Relaxed structures: Hf5ZrO6

Shear strain was applied to Hf5ZrO6 between [1-100] and [0001]. The strain is the decrease of the right angle between them, in hundredths of a radian. Only the atoms relaxed in the strained cells.

Hf5ZrO6 (P-6), relaxed in N12 (VASP):
{"group": "P-6", "cell": {"a": 5.173, "c": 6.277}, "sites": [["Hf", "1c", "1/3", "2/3", 0], ["Hf", "1d", "1/3", "2/3", 0.5], ["Hf", "1e", "2/3", "1/3", 0], ["Hf", "2g", 0, 0, 0.2475], ["O", "6l", 0.0034, 0.4073, 0.2474], ["Zr", "1f", "2/3", "1/3", 0.5]]}

Hf5ZrO6 (P-6), relaxed in r2SCAN+SOC (our DFT code):
{"group": "P-6", "cell": {"a": 5.223, "c": 6.353}, "sites": [["Hf", "1c", "1/3", "2/3", 0], ["Hf", "1d", "1/3", "2/3", 0.5], ["Hf", "1e", "2/3", "1/3", 0], ["Hf", "2g", 0, 0, 0.2476], ["O", "6l", 0.0028, 0.4069, 0.2477], ["Zr", "1f", "2/3", "1/3", 0.5]]}

Hf5ZrO6 (P-6), relaxed in HISS (our DFT code):
{"group": "P-6", "cell": {"a": 5.21, "c": 6.332}, "sites": [["Hf", "1c", "1/3", "2/3", 0], ["Hf", "1d", "1/3", "2/3", 0.5], ["Hf", "1e", "2/3", "1/3", 0], ["Hf", "2g", 0, 0, 0.2479], ["O", "6l", 0.0023, 0.4077, 0.2484], ["Zr", "1f", "2/3", "1/3", 0.5]]}

Hf5ZrO6 (P-6), +1.5% shear strain between [1-100] and [0001], relaxed in r2SCAN (our DFT code):
12
Lattice="4.525 0.034 -2.6125 -4.525 -0.034 -2.6125 0.0475 6.3556 0" pbc="T T T"
O -2.683 -0.007 -3.661
O -2.661 3.143 -3.661
O -0.012 0.014 -3.107
O 0.011 3.164 -3.106
Hf -1.496 1.578 -2.612
Hf 1.52 1.6 -2.612
Hf -1.473 4.755 -2.612
Zr 1.544 4.778 -2.612
O -1.828 0 -1.07
O -1.805 3.151 -1.071
Hf 0.001 0.015 0
Hf 0.023 3.162 0

Hf5ZrO6 (P-6), +1.5% shear strain between [1-100] and [0001], relaxed in PBEsol (our DFT code):
12
Lattice="4.504 0.0338 -2.6004 -4.504 -0.0338 -2.6004 0.0473 6.3086 0" pbc="T T T"
O -2.667 -0.009 -3.648
O -2.645 3.123 -3.648
O -0.01 0.011 -3.087
O 0.013 3.143 -3.086
Hf -1.49 1.566 -2.6
Hf 1.513 1.588 -2.6
Hf -1.466 4.72 -2.6
Zr 1.537 4.743 -2.6
O -1.825 -0.003 -1.066
O -1.802 3.129 -1.067
Hf 0.001 0.013 0
Hf 0.023 3.142 0

Hf5ZrO6 (P-6), +1.5% shear strain between [1-100] and [0001], relaxed in N12 (VASP):
12
Lattice="4.48 0.0336 -2.5865 -4.48 -0.0336 -2.5865 0.0471 6.2779 0" pbc="T T T"
O -2.654 -0.003 -3.623
O -2.633 3.102 -3.623
O -0.014 0.017 -3.075
O 0.008 3.122 -3.074
Hf -1.482 1.558 -2.586
Hf 1.505 1.581 -2.586
Hf -1.458 4.697 -2.586
Zr 1.529 4.72 -2.586
O -1.809 0.003 -1.062
O -1.786 3.109 -1.063
Hf 0.001 0.016 0
Hf 0.023 3.123 0

Hf5ZrO6 (P-6), +1.5% shear strain between [1-100] and [0001], relaxed in HISS (our DFT code):
12
Lattice="4.5117 0.0339 -2.6048 -4.5117 -0.0339 -2.6048 0.0474 6.3321 0" pbc="T T T"
O -2.672 -0.011 -3.655
O -2.65 3.135 -3.655
O -0.01 0.01 -3.092
O 0.013 3.156 -3.092
Hf -1.492 1.572 -2.605
Hf 1.516 1.594 -2.605
Hf -1.468 4.738 -2.605
Zr 1.539 4.76 -2.605
O -1.829 -0.003 -1.068
O -1.805 3.143 -1.068
Hf 0.001 0.014 0
Hf 0.023 3.152 0

Hf5ZrO6 (P-6), +1.5% shear strain between [1-100] and [0001], relaxed in HSE06 (our DFT code):
12
Lattice="4.5214 0.034 -2.6105 -4.5214 -0.034 -2.6105 0.0475 6.3439 0" pbc="T T T"
O -2.679 -0.011 -3.662
O -2.657 3.141 -3.662
O -0.01 0.01 -3.101
O 0.013 3.162 -3.1
Hf -1.495 1.575 -2.61
Hf 1.519 1.597 -2.61
Hf -1.472 4.747 -2.61
Zr 1.543 4.769 -2.61
O -1.831 -0.003 -1.069
O -1.808 3.149 -1.07
Hf 0.001 0.014 0
Hf 0.023 3.158 0

Hf5ZrO6 (P-6), +3% shear strain between [1-100] and [0001], relaxed in r2SCAN (our DFT code):
12
Lattice="4.525 0.0681 -2.6125 -4.525 -0.0681 -2.6125 0.0951 6.3556 0" pbc="T T T"
O -2.682 -0.027 -3.661
O -2.639 3.122 -3.662
O -0.012 0.014 -3.107
O 0.034 3.164 -3.106
Hf -4.524 -0.052 -2.613
Hf -1.485 1.566 -2.612
Hf 1.532 1.612 -2.612
Hf 4.571 3.23 -2.612
Hf -1.437 4.744 -2.612
Zr 1.58 4.789 -2.612
O -1.827 -0.013 -1.07
O -1.781 3.137 -1.072

Hf5ZrO6 (P-6), +3% shear strain between [1-100] and [0001], relaxed in PBEsol (our DFT code):
12
Lattice="4.504 0.0676 -2.6004 -4.504 -0.0676 -2.6004 0.0946 6.3086 0" pbc="T T T"
O -2.666 -0.029 -3.649
O -2.622 3.104 -3.649
O -0.01 0.011 -3.087
O 0.036 3.143 -3.086
Hf -1.478 1.555 -2.6
Hf 1.525 1.6 -2.6
Hf 4.551 3.209 -2.6
Hf -1.431 4.709 -2.6
Zr 1.573 4.754 -2.6
O -1.825 -0.017 -1.067
O -1.779 3.116 -1.068
Hf 0.001 0.013 0

Hf5ZrO6 (P-6), +3% shear strain between [1-100] and [0001], relaxed in N12 (VASP):
12
Lattice="4.48 0.0672 -2.5865 -4.48 -0.0672 -2.5865 0.0941 6.2779 0" pbc="T T T"
O -2.653 -0.023 -3.623
O -2.611 3.082 -3.623
O -0.014 0.017 -3.076
O 0.031 3.122 -3.074
Hf -4.479 -0.052 -2.587
Hf -1.47 1.547 -2.586
Hf 1.517 1.592 -2.586
Hf 4.526 3.19 -2.587
Hf -1.423 4.686 -2.586
Zr 1.564 4.731 -2.586
O -1.808 -0.011 -1.062
O -1.763 3.095 -1.063

Hf5ZrO6 (P-6), +3% shear strain between [1-100] and [0001], relaxed in HISS (our DFT code):
12
Lattice="4.5117 0.0678 -2.6048 -4.5117 -0.0678 -2.6048 0.0948 6.3321 0" pbc="T T T"
O -2.671 -0.032 -3.655
O -2.627 3.114 -3.655
O -0.01 0.01 -3.093
O 0.036 3.156 -3.092
Hf -4.511 -0.054 -2.605
Hf -1.48 1.56 -2.604
Hf 1.528 1.606 -2.604
Hf -1.433 4.726 -2.604
Zr 1.575 4.772 -2.604
O -1.828 -0.016 -1.068
O -1.782 3.13 -1.069
Hf 0.046 3.152 0

Hf5ZrO6 (P-6), +3% shear strain between [1-100] and [0001], relaxed in HSE06 (our DFT code):
12
Lattice="4.5214 0.0679 -2.6105 -4.5214 -0.0679 -2.6105 0.095 6.3439 0" pbc="T T T"
O -2.679 -0.032 -3.662
O -2.635 3.12 -3.662
O -0.01 0.01 -3.101
O 0.036 3.162 -3.1
Hf -4.52 -0.054 -2.61
Hf -1.484 1.563 -2.61
Hf 1.531 1.609 -2.61
Hf 4.568 3.226 -2.61
Hf -1.436 4.735 -2.61
Zr 1.579 4.781 -2.61
O -1.83 -0.016 -1.069
O -1.784 3.136 -1.071

Hf5ZrO6 (P-6), +4.5% shear strain between [1-100] and [0001], relaxed in r2SCAN (our DFT code):
12
Lattice="4.525 0.1021 -2.6125 -4.525 -0.1021 -2.6125 0.1426 6.3556 0" pbc="T T T"
O -2.682 -0.048 -3.662
O -2.617 3.101 -3.663
O -0.011 0.014 -3.108
O 0.057 3.164 -3.106
Hf -4.523 -0.086 -2.612
Hf -1.473 1.555 -2.611
Hf 1.544 1.623 -2.611
Hf 4.594 3.264 -2.612
Hf -1.402 4.733 -2.611
Zr 1.616 4.801 -2.611
O -1.826 -0.026 -1.071
O -1.757 3.124 -1.073

Hf5ZrO6 (P-6), +4.5% shear strain between [1-100] and [0001], relaxed in PBEsol (our DFT code):
12
Lattice="4.504 0.1013 -2.6004 -4.504 -0.1013 -2.6004 0.1419 6.3086 0" pbc="T T T"
O -2.665 -0.048 -3.65
O -2.6 3.084 -3.65
O -0.01 0.011 -3.088
O 0.059 3.143 -3.086
Hf -4.502 -0.088 -2.6
Hf -1.467 1.543 -2.599
Hf 1.537 1.611 -2.599
Hf 4.574 3.243 -2.6
Hf -1.396 4.698 -2.599
Zr 1.608 4.765 -2.599
O -1.824 -0.031 -1.067
O -1.755 3.102 -1.069

Hf5ZrO6 (P-6), +4.5% shear strain between [1-100] and [0001], relaxed in N12 (VASP):
12
Lattice="4.48 0.1009 -2.5865 -4.48 -0.1009 -2.5865 0.1412 6.2779 0" pbc="T T T"
O -2.652 -0.043 -3.624
O -2.59 3.061 -3.624
O -0.013 0.017 -3.077
O 0.054 3.122 -3.075
Hf -4.478 -0.085 -2.587
Hf -1.459 1.536 -2.585
Hf 1.529 1.603 -2.585
Hf 4.548 3.224 -2.586
Hf -1.388 4.675 -2.585
Zr 1.6 4.742 -2.585
O -1.807 -0.024 -1.062
O -1.74 3.082 -1.064

Hf5ZrO6 (P-6), +4.5% shear strain between [1-100] and [0001], relaxed in r2SCAN+SOC (our DFT code):
12
Lattice="4.5234 0.1021 -2.6116 -4.5234 -0.1021 -2.6116 0.1425 6.3531 0" pbc="T T T"
O -2.681 -0.048 -3.66
O -2.617 3.099 -3.661
O -0.011 0.014 -3.108
O 0.057 3.163 -3.106
Hf -4.521 -0.086 -2.612
Hf -1.473 1.554 -2.61
Hf 1.544 1.622 -2.61
Hf 4.593 3.263 -2.611
Hf -1.401 4.731 -2.61
Zr 1.615 4.799 -2.61
O -1.825 -0.026 -1.07
O -1.756 3.123 -1.072

Hf5ZrO6 (P-6), +4.5% shear strain between [1-100] and [0001], relaxed in HISS (our DFT code):
12
Lattice="4.5117 0.1017 -2.6048 -4.5117 -0.1017 -2.6048 0.1422 6.3321 0" pbc="T T T"
O -2.671 -0.053 -3.656
O -2.605 3.093 -3.656
O -0.009 0.01 -3.094
O 0.06 3.156 -3.092
Hf -4.51 -0.088 -2.605
Hf -1.469 1.549 -2.603
Hf 1.54 1.617 -2.603
Hf 4.581 3.254 -2.605
Hf -1.398 4.715 -2.603
Zr 1.611 4.783 -2.603
O -1.827 -0.029 -1.068
O -1.757 3.118 -1.07

Hf5ZrO6 (P-6), +4.5% shear strain between [1-100] and [0001], relaxed in HSE06 (our DFT code):
12
Lattice="4.5214 0.1019 -2.6105 -4.5214 -0.1019 -2.6105 0.1425 6.3439 0" pbc="T T T"
O -2.678 -0.052 -3.663
O -2.613 3.099 -3.663
O -0.009 0.01 -3.102
O 0.06 3.162 -3.101
Hf -4.52 -0.088 -2.61
Hf -1.472 1.552 -2.609
Hf 1.543 1.62 -2.609
Hf 4.591 3.26 -2.61
Hf -1.401 4.724 -2.608
Zr 1.614 4.792 -2.609
O -1.829 -0.029 -1.07
O -1.76 3.123 -1.072
